Relaxed point defects in Mg2SnSiN4 (I-42m)

Each is one defect in a periodic cell, named by the atoms that it adds and removes. Nearby atoms may have rearranged, and its site needn't be the most stable one. Unless it was free, the lattice is the bulk crystal's, which may come from another functional.

N in place of one Mg atom (Mg17N37Si9Sn9, charge +3), loosely relaxed in r2SCAN:
72
Lattice="0 0 -9.4824 -6.767 -6.767 -4.7412 -6.767 6.767 -4.7412" pbc="T T T"
Mg -11.293 -0.006 -16.595
N -10.012 -0.992 -15.301
N -12.523 0.924 -15.288
Si -9.112 -4.347 -14.339
Sn -6.903 -2.079 -14.309
Si -9.067 0.046 -14.228
Sn -6.765 2.252 -14.219
N -10.003 -3.504 -13.158
N -10.052 1.027 -13.16
N -8.082 -0.933 -13.116
N -5.497 0.978 -13.145
N -8.039 3.522 -13.147
N -5.458 5.441 -13.116
N -7.676 -5.265 -13.015
N -5.867 -3.749 -13.02
N -6.782 -4.499 -12.522
Mg -9.019 -2.251 -11.857
Mg -11.258 -0.038 -11.911
Mg -4.502 2.243 -11.869
Mg -9.036 2.259 -11.87
Mg -4.56 -2.273 -11.792
Mg -6.768 0.027 -11.839
Mg -6.77 4.476 -11.843
N -3.26 -3.236 -10.561
N -10.293 -1.264 -10.556
N -12.305 1.217 -10.579
N -7.775 1.283 -10.561
N -5.76 3.222 -10.563
N -7.756 5.746 -10.551
N -7.798 -3.174 -10.538
N -5.777 -1.241 -10.549
N -3.176 1.253 -10.519
Si -11.193 2.083 -9.599
Sn -8.985 -4.528 -9.514
Sn -4.561 -4.503 -9.52
Si -2.265 -2.266 -9.467
Si -6.747 -2.24 -9.473
Sn -8.991 -0.025 -9.504
Sn -4.509 0.01 -9.453
Si -6.768 2.252 -9.486
Sn -9.027 4.497 -9.458
Sn -4.551 4.535 -9.508
N -5.771 -3.233 -8.408
N -7.744 -1.257 -8.4
N -3.193 -1.207 -8.392
N -10.305 1.248 -8.412
N -5.767 1.279 -8.407
N -7.772 3.226 -8.408
N -5.802 5.764 -8.4
Mg -6.769 -4.514 -7.155
Mg -9.05 -2.222 -7.165
Mg -4.503 -2.243 -7.128
Mg -6.771 0.043 -7.126
Mg -2.208 0.012 -7.053
Mg -9.027 2.252 -7.102
Mg -4.51 2.253 -7.104
Mg -6.767 4.462 -7.128
N -8.001 -3.483 -5.842
N -3.59 -3.52 -5.779
N -5.496 -0.997 -5.817
N -8.038 0.99 -5.814
N -3.51 0.974 -5.82
N -5.497 3.517 -5.817
Sn -6.643 6.587 -4.822
Si -4.503 0 -4.725
Si -0.023 -0.017 -4.736
Si -4.473 4.459 -4.745
N -3.577 -1.058 -3.651
N -1.001 0.973 -3.666
N -3.49 3.484 -3.673
Mg -2.265 -0.024 -2.389
N -1.274 -1.269 -1.079

N in place of one Mg atom (Mg17N37Si9Sn9, charge -1), loosely relaxed in r2SCAN:
72
Lattice="0 0 -9.4824 -6.767 -6.767 -4.7412 -6.767 6.767 -4.7412" pbc="T T T"
N -12.238 -1.293 -17.891
Mg -11.342 0.042 -16.577
N -10.021 -0.975 -15.301
N -12.524 0.907 -15.203
Si -9.008 -4.454 -14.332
Si -9.043 0.019 -14.216
Sn -6.773 2.253 -14.198
N -7.801 -5.314 -13.307
N -5.716 -3.642 -13.322
N -8.036 -0.983 -13.167
N -10.019 1.004 -13.144
N -5.5 0.981 -13.135
N -8.047 3.524 -13.131
N -7.087 -4.138 -12.725
Mg -8.792 -2.463 -11.897
Mg -4.679 -2.375 -11.852
Mg -11.218 -0.09 -11.892
Mg -6.775 -0.015 -11.847
Mg -4.514 2.241 -11.843
Mg -9.048 2.251 -11.846
Mg -6.765 4.509 -11.846
N -10.242 -1.342 -10.586
N -12.232 1.185 -10.644
N -3.231 1.236 -10.566
N -7.766 1.264 -10.561
N -5.783 3.236 -10.56
N -3.299 -3.234 -10.543
N -5.794 -1.257 -10.514
N -7.754 5.749 -10.53
N -7.811 -3.169 -10.307
Si -11.303 2.179 -9.555
Sn -4.591 -4.521 -9.48
Si -2.271 -2.257 -9.471
Sn -13.46 -0.062 -9.538
Sn -9.025 -0.034 -9.496
Sn -4.51 0.007 -9.471
Si -6.774 2.251 -9.482
Sn -4.501 4.502 -9.484
Sn -8.962 -4.525 -9.417
Si -6.779 -2.227 -9.379
Si -6.746 6.727 -9.437
N -3.23 3.21 -8.453
N -3.167 -1.176 -8.381
N -10.322 1.256 -8.43
N -5.755 1.299 -8.403
N -7.784 3.216 -8.397
N -5.774 5.692 -8.365
N -5.736 -3.202 -8.331
N -7.741 -1.167 -8.325
Mg -9.067 -2.203 -7.168
Mg -6.748 -4.531 -7.126
Mg -4.466 -2.194 -7.093
Mg -6.76 0.083 -7.092
Mg -2.086 0.133 -7.097
Mg -9.07 2.251 -7.103
Mg -4.469 2.256 -7.098
Mg -6.77 4.452 -7.104
N -8.072 -3.487 -5.957
N -3.553 -3.517 -5.797
N -5.494 -0.931 -5.842
N -8.05 1.02 -5.803
N -3.463 0.991 -5.79
N -5.502 3.491 -5.808
N -8.028 5.467 -5.814
Sn -6.853 -2.223 -4.855
Sn -2.269 -2.268 -4.726
Si -4.505 0.001 -4.741
Si -4.48 4.47 -4.746
N -3.595 -1.065 -3.644
N -0.989 0.913 -3.601
N -3.547 3.49 -3.639
Mg -2.288 -0.068 -2.362

N in place of one Mg atom (Mg17N37Si9Sn9, charge -3), loosely relaxed in r2SCAN:
72
Lattice="0 0 -9.4824 -6.767 -6.767 -4.7412 -6.767 6.767 -4.7412" pbc="T T T"
N -12.29 -1.235 -17.906
Mg -11.407 0.182 -16.665
N -10.032 -0.941 -15.351
N -9.928 3.578 -15.282
N -12.508 0.582 -15.048
Sn -6.792 -6.663 -14.158
Sn -11.334 -2.149 -14.235
Si -9.088 0.043 -14.236
Sn -6.805 2.257 -14.201
Sn -6.78 -2.314 -14.127
N -10.09 1.05 -13.224
N -5.52 0.998 -13.156
N -8.112 -0.938 -13.148
N -8.014 3.561 -13.115
N -5.326 -4.494 -12.033
Mg -9 -2.328 -11.904
Mg -11.313 -0.006 -11.913
Mg -6.761 -0.03 -11.892
Mg -9.041 2.241 -11.938
Mg -4.556 2.294 -11.867
Mg -4.495 -2.225 -11.752
Mg -6.784 4.582 -11.816
N -10.314 -1.309 -10.622
N -7.718 1.272 -10.628
N -3.331 1.284 -10.591
N -10.274 3.226 -10.634
N -5.807 3.291 -10.554
N -7.82 -3.165 -10.498
N -5.787 -1.238 -10.53
Sn -4.718 -4.515 -9.783
Sn -8.935 -0.108 -9.601
Si -11.126 2.127 -9.602
Sn -8.986 -4.493 -9.5
Si -6.782 -2.265 -9.473
Si -2.245 -2.218 -9.452
Sn -4.52 0.023 -9.451
Si -6.791 2.27 -9.499
Si -2.308 2.279 -9.521
Si -6.851 6.646 -9.338
N -10.132 1.136 -8.574
N -1.375 1.294 -8.469
N -3.315 3.281 -8.465
N -5.783 -3.267 -8.448
N -7.731 -1.251 -8.378
N -3.248 -1.235 -8.364
N -5.806 1.291 -8.398
N -7.816 3.207 -8.404
N -5.884 5.637 -8.239
Mg -6.774 -4.496 -7.124
Mg -4.536 -2.275 -7.144
Mg -9.058 -2.215 -7.125
Mg -6.782 0.014 -7.085
Mg -2.206 0.075 -7.075
Mg -9.099 2.219 -7.134
Mg -4.523 2.294 -7.119
Mg -6.868 4.433 -7.017
N -8.086 -3.51 -5.87
N -5.504 -5.501 -5.836
N -5.504 -0.991 -5.825
N -8.05 1.014 -5.822
N -3.533 1.021 -5.811
N -5.538 3.496 -5.789
N -1.098 -1.048 -5.733
Si -4.528 0.008 -4.753
Si -4.539 4.523 -4.751
Sn -2.342 -2.296 -4.71
N -3.548 3.54 -3.674
N -5.048 -3.641 -3.561
N -3.566 -0.973 -3.643
N -1.052 0.973 -3.596
Mg -2.301 0.004 -2.326
N -1.265 -1.208 -1.024

N in place of one Mg atom (Mg17N37Si9Sn9, charge -5), loosely relaxed in r2SCAN:
72
Lattice="0 0 -9.4824 -6.767 -6.767 -4.7412 -6.767 6.767 -4.7412" pbc="T T T"
Mg -11.372 0.169 -16.669
N -10.076 -0.948 -15.343
N -12.635 0.599 -15.123
Sn -11.356 -2.152 -14.224
Si -9.143 0.071 -14.243
Sn -6.873 2.271 -14.243
Sn -6.771 -6.62 -14.13
Sn -6.759 -2.334 -13.978
N -10.164 1.08 -13.253
N -5.564 1.045 -13.192
N -5.542 5.526 -13.157
N -8.201 -0.848 -13.134
N -8.004 3.59 -13.108
N -4.933 -4.517 -11.981
Mg -9.009 2.216 -11.986
Mg -8.969 -2.353 -11.949
Mg -11.326 -0.002 -11.907
Mg -6.749 -0.05 -11.939
Mg -4.596 2.3 -11.87
Mg -4.554 -2.226 -11.766
Mg -6.819 4.607 -11.773
N -10.342 -1.389 -10.682
N -7.677 1.252 -10.657
N -10.221 3.181 -10.732
N -3.362 1.292 -10.586
N -7.834 -3.155 -10.47
N -3.149 -3.086 -10.493
N -5.801 -1.228 -10.508
N -5.826 3.297 -10.541
Sn -4.692 -4.532 -9.845
Sn -8.855 -0.248 -9.707
Si -10.96 2.05 -9.625
Sn -8.995 -4.479 -9.464
Si -6.757 -2.292 -9.452
Si -6.813 2.263 -9.49
Si -2.315 2.284 -9.531
Si -2.236 -2.162 -9.425
Sn -4.531 0.022 -9.428
N -10.056 0.9 -8.69
N -5.758 -3.297 -8.461
N -1.399 1.296 -8.459
N -3.331 3.273 -8.473
N -7.7 -1.293 -8.36
N -5.819 1.291 -8.386
N -7.827 3.178 -8.392
N -3.24 -1.193 -8.326
N -5.903 5.657 -8.241
Mg -9.309 2.248 -7.215
Mg -6.757 -4.479 -7.104
Mg -4.531 -2.285 -7.14
Mg -9.06 -2.207 -7.103
Mg -6.825 0.025 -7.073
Mg -4.542 2.31 -7.116
Mg -2.207 0.088 -7.03
Mg -6.918 4.441 -7.024
N -8.092 -3.512 -5.867
N -8.138 1.046 -5.86
N -5.478 -5.47 -5.803
N -5.507 -0.962 -5.845
N -3.538 1.068 -5.805
N -5.579 3.503 -5.801
N -1.187 -1.094 -5.664
Si -4.557 0.042 -4.768
Si -4.57 4.519 -4.758
Sn -2.474 -2.361 -4.623
Si -0.139 -0.131 -4.606
N -3.575 3.557 -3.66
N -4.386 -3.674 -3.556
N -3.616 -0.884 -3.621
N -1.059 0.981 -3.567
Mg -2.321 0.015 -2.307
N -1.242 -1.15 -0.998

N in place of one Mg atom (Mg17N37Si9Sn9, charge +2, atomic moments summing to 0.7 μB), loosely relaxed in r2SCAN:
72
Lattice="0 0 -9.4824 -6.767 -6.767 -4.7412 -6.767 6.767 -4.7412" pbc="T T T"
Mg -11.379 0.09 -16.622
N -10.066 -0.928 -15.3
N -12.485 0.927 -15.096
Si -9.051 -4.349 -14.301
Sn -6.906 -2.12 -14.307
Sn -11.291 -2.237 -14.234
Si -9.065 0.056 -14.218
Sn -6.759 2.254 -14.198
N -5.88 -3.757 -13.251
N -7.761 -5.238 -13.196
N -9.992 -3.49 -13.148
N -8.087 -0.945 -13.123
N -10.022 1.038 -13.13
N -5.492 0.985 -13.123
N -8.032 3.532 -13.133
N -5.47 5.462 -13.129
N -6.509 -4.88 -12.904
Mg -11.216 -0.052 -11.896
Mg -8.955 -2.297 -11.817
Mg -4.597 -2.304 -11.785
Mg -6.771 0.015 -11.83
Mg -4.494 2.249 -11.833
Mg -9.014 2.27 -11.84
Mg -6.761 4.493 -11.829
N -12.252 1.211 -10.637
N -7.728 -3.255 -10.481
N -3.269 -3.23 -10.54
N -10.262 -1.288 -10.546
N -5.781 -1.246 -10.52
N -7.763 1.281 -10.545
N -3.178 1.269 -10.492
N -5.762 3.238 -10.545
N -7.749 5.761 -10.516
Si -11.213 2.13 -9.595
Sn -8.981 -4.513 -9.472
Si -2.257 -2.255 -9.455
Sn -8.996 -0.016 -9.486
Si -6.763 2.257 -9.473
Sn -4.52 -4.439 -9.401
Si -6.767 -2.243 -9.435
Sn -4.508 0.023 -9.447
Sn -9.032 4.496 -9.447
N -7.746 -1.223 -8.375
N -3.182 -1.193 -8.381
N -10.298 1.274 -8.428
N -5.757 1.294 -8.391
N -7.775 3.228 -8.4
N -5.776 5.743 -8.367
N -5.764 -3.192 -8.345
Mg -9.086 -2.178 -7.163
Mg -6.783 -4.498 -7.13
Mg -4.494 -2.193 -7.093
Mg -2.164 0.043 -7.062
Mg -6.767 0.055 -7.109
Mg -9.037 2.253 -7.093
Mg -4.485 2.26 -7.089
Mg -6.762 4.443 -7.119
N -8.062 -3.439 -5.897
N -3.57 -3.502 -5.794
N -5.516 -0.972 -5.8
N -8.037 1.009 -5.8
N -3.489 0.973 -5.795
N -5.494 3.513 -5.801
N -8.04 5.477 -5.831
Sn -6.623 6.588 -4.882
Si -4.514 -0.001 -4.718
Si -4.468 4.464 -4.732
Si -0.052 -0.043 -4.635
N -3.512 3.486 -3.652
N -3.596 -1.075 -3.638
N -1.034 0.959 -3.603
Mg -2.304 -0.033 -2.351

N in place of one Mg atom (Mg17N37Si9Sn9, charge -2, atomic moments summing to 0.7 μB), loosely relaxed in r2SCAN:
72
Lattice="0 0 -9.4824 -6.767 -6.767 -4.7412 -6.767 6.767 -4.7412" pbc="T T T"
N -12.284 -1.227 -17.9
Mg -11.397 0.187 -16.641
N -10.042 -0.947 -15.339
N -9.967 3.537 -15.269
N -12.552 0.741 -15.111
Sn -6.798 -6.71 -14.203
Sn -6.805 -2.268 -14.175
Sn -11.312 -2.2 -14.238
Si -9.077 0.029 -14.232
Sn -6.79 2.255 -14.207
N -10.063 1.025 -13.192
N -5.518 0.982 -13.152
N -8.089 -0.964 -13.139
N -8.013 3.545 -13.12
N -5.364 -4.231 -12.001
Mg -9.008 -2.326 -11.875
Mg -11.297 -0.026 -11.906
Mg -6.765 -0.018 -11.868
Mg -9.027 2.239 -11.914
Mg -4.545 2.275 -11.867
Mg -4.538 -2.269 -11.758
Mg -6.772 4.561 -11.828
N -10.312 -1.298 -10.602
N -12.274 1.245 -10.61
N -7.736 1.265 -10.6
N -3.302 1.282 -10.589
N -10.278 3.234 -10.629
N -5.8 3.266 -10.558
N -7.834 -3.161 -10.484
N -5.791 -1.234 -10.527
Sn -4.661 -4.511 -9.659
Sn -8.973 -0.079 -9.558
Si -11.171 2.142 -9.62
Sn -8.986 -4.503 -9.497
Si -6.794 -2.257 -9.47
Si -2.25 -2.244 -9.457
Sn -4.508 0.018 -9.461
Si -6.784 2.258 -9.492
Si -2.28 2.258 -9.504
Si -6.825 6.68 -9.375
N -10.195 1.192 -8.541
N -1.332 1.267 -8.478
N -5.79 -3.247 -8.425
N -7.745 -1.238 -8.37
N -3.239 -1.245 -8.376
N -5.791 1.283 -8.396
N -7.8 3.208 -8.402
N -3.289 3.26 -8.449
N -5.846 5.665 -8.3
Mg -6.78 -4.507 -7.132
Mg -4.527 -2.264 -7.141
Mg -9.058 -2.222 -7.123
Mg -6.774 0.015 -7.092
Mg -2.189 0.067 -7.087
Mg -9.079 2.224 -7.124
Mg -4.51 2.273 -7.11
Mg -6.828 4.445 -7.052
N -8.051 -3.502 -5.841
N -5.513 -1.01 -5.811
N -1.06 -1.04 -5.75
N -8.044 1 -5.816
N -3.529 0.99 -5.805
N -5.521 3.5 -5.794
Sn -2.311 -2.294 -4.723
Si -4.523 -0.011 -4.74
Si -4.53 4.522 -4.738
N -5.304 -3.597 -3.725
N -3.548 3.529 -3.664
N -3.572 -1.02 -3.641
N -1.049 0.959 -3.603
Mg -2.304 -0.019 -2.34
N -1.275 -1.255 -1.054

N in place of one Mg atom (Mg17N37Si9Sn9, charge -4, atomic moments summing to 0.6 μB), loosely relaxed in r2SCAN:
72
Lattice="0 0 -9.4824 -6.767 -6.767 -4.7412 -6.767 6.767 -4.7412" pbc="T T T"
Mg -11.383 0.139 -16.657
N -10.067 -0.946 -15.342
N -12.587 0.6 -15.084
Sn -6.78 -6.65 -14.156
Sn -11.343 -2.166 -14.225
Si -9.136 0.068 -14.236
Sn -6.852 2.262 -14.225
Sn -6.775 -2.295 -14.032
N -5.543 1.028 -13.179
N -10.149 1.079 -13.237
N -5.536 5.522 -13.166
N -8.188 -0.865 -13.134
N -8.016 3.577 -13.11
N -5.014 -4.564 -11.974
Mg -9.031 2.231 -11.962
Mg -8.971 -2.349 -11.935
Mg -11.322 -0.018 -11.913
Mg -6.755 -0.042 -11.925
Mg -4.577 2.299 -11.868
Mg -4.514 -2.192 -11.761
Mg -6.804 4.593 -11.798
N -10.328 -1.368 -10.664
N -7.699 1.26 -10.653
N -10.254 3.205 -10.678
N -12.253 1.272 -10.565
N -3.348 1.289 -10.584
N -7.81 -3.164 -10.485
N -3.163 -3.128 -10.508
N -5.791 -1.224 -10.513
N -5.825 3.294 -10.547
Sn -4.708 -4.523 -9.791
Sn -8.882 -0.203 -9.677
Si -11.023 2.06 -9.622
Sn -8.981 -4.482 -9.476
Si -6.762 -2.276 -9.458
Si -6.818 2.269 -9.499
Si -2.302 2.286 -9.531
Si -2.245 -2.185 -9.435
Sn -4.531 0.035 -9.428
Si -6.88 6.637 -9.337
N -10.068 0.983 -8.655
N -1.369 1.299 -8.471
N -3.32 3.267 -8.465
N -5.768 -3.279 -8.447
N -7.714 -1.275 -8.371
N -5.828 1.305 -8.391
N -7.851 3.197 -8.406
N -3.243 -1.206 -8.34
N -5.896 5.635 -8.243
Mg -9.238 2.236 -7.18
Mg -6.765 -4.481 -7.103
Mg -4.54 -2.266 -7.136
Mg -9.061 -2.207 -7.112
Mg -6.822 0.033 -7.083
Mg -2.199 0.094 -7.057
Mg -4.535 2.302 -7.112
Mg -6.904 4.429 -7.025
N -8.093 -3.501 -5.873
N -5.509 -0.946 -5.856
N -8.12 1.04 -5.845
N -3.524 1.056 -5.807
N -5.569 3.496 -5.796
N -1.141 -1.066 -5.705
Si -4.547 0.038 -4.774
Si -4.557 4.513 -4.759
Sn -2.409 -2.308 -4.687
N -3.561 3.549 -3.669
N -3.591 -0.919 -3.644
N -1.051 0.976 -3.573
N -4.647 -3.723 -3.502
Mg -2.313 0.017 -2.316
N -1.258 -1.181 -1.016

N in place of one Si atom (Mg18N37Si8Sn9, charge +1), loosely relaxed in r2SCAN:
72
Lattice="0 0 -9.4824 -6.767 -6.767 -4.7412 -6.767 6.767 -4.7412" pbc="T T T"
Mg -11.302 -0.032 -16.581
N -10.013 -0.981 -15.31
N -10.031 3.5 -15.274
Si -9.011 -0.002 -14.225
N -8.028 -0.998 -13.154
N -5.506 0.997 -13.154
N -5.493 5.491 -13.156
N -5.509 -3.54 -13.117
N -10.013 0.98 -13.141
N -8.024 3.539 -13.117
Mg -9.026 -2.252 -11.869
Mg -11.303 0.03 -11.871
Mg -6.767 -0.002 -11.853
Mg -4.507 2.249 -11.868
Mg -6.798 -4.536 -11.838
Mg -4.516 -2.261 -11.837
Mg -9.017 2.258 -11.839
Mg -6.737 4.535 -11.838
N -7.748 -3.247 -10.567
N -10.308 -1.258 -10.592
N -5.769 -1.262 -10.551
N -7.764 1.261 -10.552
N -3.227 1.257 -10.589
N -5.787 3.246 -10.568
N -10.266 3.265 -10.532
N -5.925 -5.926 -10.445
N -7.602 5.93 -10.436
Si -2.262 -2.263 -9.458
Si -6.767 -2.247 -9.483
Sn -9.036 -0.002 -9.484
Sn -4.497 -0.001 -9.482
Si -6.766 2.243 -9.483
Si -2.262 2.261 -9.508
Sn -4.539 4.54 -9.527
N -6.767 6.762 -9.485
Sn -4.541 -4.541 -9.442
N -5.928 5.927 -8.526
N -5.786 -3.247 -8.398
N -7.765 -1.262 -8.414
N -3.227 -1.258 -8.374
N -10.306 1.257 -8.377
N -5.769 1.26 -8.414
N -1.276 1.275 -8.414
N -7.748 3.246 -8.4
N -3.267 3.265 -8.434
Mg -6.737 -4.538 -7.129
Mg -9.018 -2.262 -7.128
Mg -4.507 -2.252 -7.096
Mg -6.766 -0.002 -7.113
Mg -2.23 0.03 -7.095
Mg -9.027 2.248 -7.098
Mg -4.517 2.258 -7.127
Mg -6.797 4.534 -7.128
N -5.49 -5.492 -5.811
N -8.024 -3.541 -5.849
N -5.506 -0.998 -5.811
N -8.028 0.997 -5.811
N -3.52 0.98 -5.825
N -5.51 3.539 -5.849
N -8.042 5.49 -5.81
Sn -2.227 2.227 -4.781
Si -4.505 4.504 -4.767
Si -4.505 -4.506 -4.717
Sn -6.767 -2.27 -4.741
Sn -2.228 -2.227 -4.699
Si -4.522 -0.001 -4.741
Sn -6.766 2.268 -4.742
N -0.842 0.84 -3.783
N -3.521 -0.981 -3.656
N -3.503 3.501 -3.692
Mg -2.231 -0.031 -2.386
Sn -0.001 0.001 -0.002

N in place of one Si atom (Mg18N37Si8Sn9, charge -1), loosely relaxed in r2SCAN:
72
Lattice="0 0 -9.4824 -6.767 -6.767 -4.7412 -6.767 6.767 -4.7412" pbc="T T T"
Mg -11.223 0.018 -16.631
N -10.003 -1.013 -15.303
Sn -11.34 -2.185 -14.239
Si -9.029 -0.007 -14.219
Sn -6.783 2.257 -14.212
Si -9.004 4.528 -14.189
Sn -6.786 6.747 -14.163
N -5.52 -3.492 -13.224
N -8.02 -1.01 -13.166
N -5.5 0.989 -13.154
N -10.007 0.961 -13.133
N -8.005 3.546 -13.11
N -5.492 5.453 -13.111
Mg -6.746 -4.456 -11.892
Mg -9.039 -2.261 -11.876
Mg -4.506 -2.313 -11.866
Mg -6.748 -0.025 -11.87
Mg -9.028 2.252 -11.863
Mg -4.519 2.26 -11.857
Mg -11.319 0.044 -11.842
Mg -6.786 4.565 -11.743
N -5.482 -5.483 -10.866
N -7.78 -3.239 -10.56
N -10.321 -1.281 -10.593
N -5.77 -1.288 -10.559
N -3.256 1.249 -10.573
N -7.723 1.264 -10.593
N -10.414 3.114 -10.642
N -3.188 -3.186 -10.531
N -5.78 3.268 -10.542
Sn -8.95 -4.576 -9.496
Sn -4.495 -4.497 -9.52
Si -6.773 -2.263 -9.478
Sn -9.02 0.003 -9.54
Sn -4.51 -0.018 -9.47
Si -11.322 2.21 -9.505
Si -6.783 2.262 -9.478
Si -2.281 2.252 -9.492
N -6.976 6.554 -9.117
N -10.262 1.244 -8.478
N -5.806 -3.241 -8.392
N -7.778 -1.253 -8.426
N -3.217 -1.239 -8.365
N -5.778 1.266 -8.413
N -1.312 1.276 -8.371
N -7.799 3.244 -8.432
N -3.288 3.273 -8.433
N -5.959 5.882 -8.356
Mg -6.722 -4.553 -7.102
Mg -9.026 -2.274 -7.135
Mg -4.511 -2.265 -7.121
Mg -6.79 0.017 -7.128
Mg -4.506 2.244 -7.116
Mg -9.081 2.26 -7.124
Mg -6.858 4.471 -7.084
Mg -2.199 -0.021 -7.001
N -8.046 -3.556 -5.852
N -5.502 -0.959 -5.853
N -5.57 -5.569 -5.774
N -8.053 0.996 -5.818
N -3.497 0.984 -5.801
N -5.516 3.51 -5.833
N -0.533 -0.535 -5.578
Sn -2.308 -2.304 -4.952
Sn -6.765 -2.252 -4.8
Si -4.515 4.485 -4.75
Si -4.505 -0.017 -4.737
N -3.524 -1.029 -3.688
N -3.492 3.479 -3.692
N -0.884 0.812 -3.616
Mg -2.293 -0.09 -2.343
N -1.253 -1.254 -1.028

N in place of one Si atom (Mg18N37Si8Sn9, charge -3), loosely relaxed in r2SCAN:
72
Lattice="0 0 -9.4824 -6.767 -6.767 -4.7412 -6.767 6.767 -4.7412" pbc="T T T"
N -12.312 -1.201 -17.861
Mg -11.205 0.019 -16.626
N -12.317 1.184 -15.573
N -9.904 -0.984 -15.348
Sn -11.19 -2.267 -14.25
Sn -11.293 2.213 -14.285
Si -9.003 0.019 -14.226
Sn -6.777 2.326 -14.163
N -5.522 -3.501 -13.207
N -8.036 -1.008 -13.154
N -9.954 1.027 -13.146
N -5.538 0.994 -13.13
N -8.03 3.621 -13.077
N -12.052 -1.384 -12.792
Mg -9.112 -2.253 -11.861
Mg -6.777 -0.024 -11.856
Mg -9.012 2.288 -11.859
Mg -4.502 2.259 -11.862
Mg -6.787 -4.484 -11.848
Mg -4.551 -2.296 -11.829
Mg -11.18 0.006 -11.829
Mg -6.758 4.637 -11.735
N -7.829 -3.22 -10.551
N -3.243 1.216 -10.583
N -7.741 1.272 -10.579
N -5.781 3.249 -10.578
N -3.211 -3.18 -10.527
N -5.79 -1.273 -10.542
N -10.253 -1.229 -10.466
Si -6.794 -2.283 -9.486
Si -2.251 -2.2 -9.464
Sn -8.983 0.014 -9.461
Sn -4.523 0.013 -9.474
Si -2.228 2.196 -9.51
Si -6.772 2.282 -9.497
Si -11.323 -2.191 -9.445
N -7.448 -6.075 -8.667
N -10.255 1.301 -8.462
N -3.168 3.165 -8.456
N -5.808 -3.282 -8.418
N -7.716 -1.247 -8.383
N -3.256 -1.226 -8.368
N -1.25 1.237 -8.419
N -5.785 1.301 -8.41
N -7.806 3.214 -8.419
N -10.401 -3.131 -8.346
Mg -6.801 -4.648 -7.24
Mg -6.79 4.56 -7.187
Mg -8.996 -2.291 -7.145
Mg -4.556 -2.266 -7.141
Mg -6.766 0.051 -7.1
Mg -2.29 0.086 -7.058
Mg -9.059 2.271 -7.077
Mg -4.545 2.381 -7.122
N -5.518 -5.513 -5.853
N -8.01 -3.598 -5.881
N -3.58 -3.551 -5.87
N -5.53 -0.981 -5.842
N -8.009 1.044 -5.791
N -3.6 1.048 -5.813
N -5.554 3.564 -5.757
N -1.128 -0.938 -5.666
Sn -6.764 -6.759 -4.751
Si -4.545 -4.528 -4.775
Sn -6.799 -2.278 -4.791
Si -4.561 0.024 -4.753
Sn -2.371 -2.319 -4.708
Sn -2.295 2.252 -4.582
N -0.873 -0.55 -4.261
N -3.625 -1.002 -3.668
Mg -2.254 -0.03 -2.461
N -1.274 -1.229 -1.08

N in place of one Si atom (Mg18N37Si8Sn9, charge -5), loosely relaxed in r2SCAN:
72
Lattice="0 0 -9.4824 -6.767 -6.767 -4.7412 -6.767 6.767 -4.7412" pbc="T T T"
N -12.261 -1.257 -17.943
Mg -11.397 0.063 -16.538
N -11.521 1.995 -16.043
N -10.089 -1.025 -15.256
N -9.852 3.679 -15.113
N -12.997 0.183 -14.259
Si -9.08 -0.042 -14.199
Sn -6.816 2.276 -14.211
Si -8.906 4.603 -14.106
N -5.605 -3.577 -13.366
N -5.53 0.981 -13.154
N -8.049 -1.03 -13.138
N -10 0.959 -13.083
N -7.925 3.592 -13.022
Mg -11.37 -0.098 -11.979
Mg -9.016 -2.366 -11.873
Mg -6.722 -0.078 -11.86
Mg -6.672 -4.694 -11.8
Mg -4.581 -2.609 -11.791
Mg -4.502 2.22 -11.821
Mg -8.986 2.264 -11.831
Mg -6.667 4.662 -11.677
N -6.695 6.671 -10.801
N -12.298 1.202 -10.695
N -7.745 -3.325 -10.551
N -10.323 -1.349 -10.646
N -7.71 1.204 -10.596
N -10.352 3.164 -10.642
N -5.782 -1.347 -10.516
N -3.331 1.167 -10.473
N -5.77 3.222 -10.495
Sn -9.049 -0.066 -9.593
Si -11.317 2.189 -9.612
Si -6.799 -2.32 -9.457
Sn -13.483 0.005 -9.532
Si -2.246 2.136 -9.46
Si -6.804 2.226 -9.458
Sn -4.455 -4.455 -9.408
Sn -4.525 -0.084 -9.391
Sn -4.517 4.434 -9.207
N -10.305 1.147 -8.611
N -6.263 6.068 -8.554
N -7.831 -1.314 -8.414
N -5.833 1.209 -8.371
N -1.203 1.18 -8.43
N -7.873 3.14 -8.395
N -5.801 -3.223 -8.335
N -3.154 -1.206 -8.261
N -3.145 3.028 -8.319
Mg -6.851 4.516 -7.246
Mg -6.866 -4.534 -7.13
Mg -9.144 -2.297 -7.108
Mg -4.493 -2.24 -7.073
Mg -6.881 0 -7.109
Mg -9.34 2.205 -7.056
Mg -4.533 2.186 -7.093
Mg -2.048 -0.009 -6.921
N -5.574 3.506 -5.866
N -8.135 -3.538 -5.804
N -5.575 -0.969 -5.849
N -3.543 0.912 -5.803
N -8.113 0.987 -5.783
N -7.968 5.524 -5.798
Sn -2.263 -2.24 -4.901
Sn -6.833 -2.286 -4.807
Si -4.57 4.498 -4.784
Si -4.547 -0.066 -4.715
Sn -2.333 2.237 -4.693
N -3.645 3.541 -3.692
N -3.683 -1.148 -3.629
N -1.473 1.237 -3.3
Mg -2.417 -0.126 -2.329
